Relaxed structures from a DFT study of the 180° domain wall on (010) in polar orthorhombic (Pca21) Hf0.5Zr0.5O2

They can include metastable forms and reference structures, such as a clean host or a free molecule. Learned potentials proposed many of the starting structures, and made any amorphous part.

The unit cell (Hf0.5Zr0.5O2), relaxed in r2SCAN+rVV10:
{"group": "Pc", "cell": {"a": 5.005, "b": 5.14, "c": 5.356, "beta": 90.0}, "sites": [["Hf", "2a", 0.0045, 0.2656, 0.4674], ["O", "2a", 0.2526, 0.4672, 0.7225], ["O", "2a", 0.3604, 0.0687, 0.3686], ["O", "2a", 0.7555, 0.4672, 0.7745], ["O", "2a", 0.8623, 0.0634, 0.138], ["Zr", "2a", 0.5048, 0.2645, 0.029]]}

The unit cell (Hf0.5Zr0.5O2), relaxed in LDA:
{"group": "Pc", "cell": {"a": 4.949, "b": 5.097, "c": 5.301, "beta": 90.0}, "sites": [["Hf", "2a", 0.0023, 0.2666, 0.4671], ["O", "2a", 0.2532, 0.4647, 0.727], ["O", "2a", 0.3622, 0.0714, 0.3693], ["O", "2a", 0.7557, 0.4652, 0.7703], ["O", "2a", 0.8639, 0.0662, 0.1366], ["Zr", "2a", 0.5026, 0.2655, 0.0298]]}

The unit cell (Hf0.5Zr0.5O2), relaxed in HSE06:
{"group": "Pc", "cell": {"a": 5.021, "b": 5.146, "c": 5.361, "beta": 90.0}, "sites": [["Hf", "2a", 0.0078, 0.2644, 0.4672], ["O", "2a", 0.2539, 0.4724, 0.7177], ["O", "2a", 0.3565, 0.0627, 0.3651], ["O", "2a", 0.7558, 0.4706, 0.7797], ["O", "2a", 0.8575, 0.0602, 0.1404], ["Zr", "2a", 0.5084, 0.2634, 0.0298]]}

The unit cell (Hf0.5Zr0.5O2), relaxed in r2SCAN:
{"group": "Pc", "cell": {"a": 5.024, "b": 5.152, "c": 5.371, "beta": 90.0}, "sites": [["Hf", "2a", 0.0064, 0.2648, 0.4674], ["O", "2a", 0.2534, 0.4698, 0.7186], ["O", "2a", 0.3576, 0.0656, 0.3669], ["O", "2a", 0.7563, 0.4697, 0.7783], ["O", "2a", 0.8595, 0.0605, 0.1398], ["Zr", "2a", 0.5068, 0.2638, 0.0289]]}

The unit cell (Hf0.5Zr0.5O2), relaxed in PBEsol:
{"group": "Pc", "cell": {"a": 4.996, "b": 5.134, "c": 5.347, "beta": 90.0}, "sites": [["Hf", "2a", 0.0041, 0.2657, 0.4672], ["O", "2a", 0.2539, 0.4673, 0.723], ["O", "2a", 0.3599, 0.0681, 0.368], ["O", "2a", 0.7562, 0.467, 0.7743], ["O", "2a", 0.8614, 0.0639, 0.1379], ["Zr", "2a", 0.5045, 0.2647, 0.0296]]}
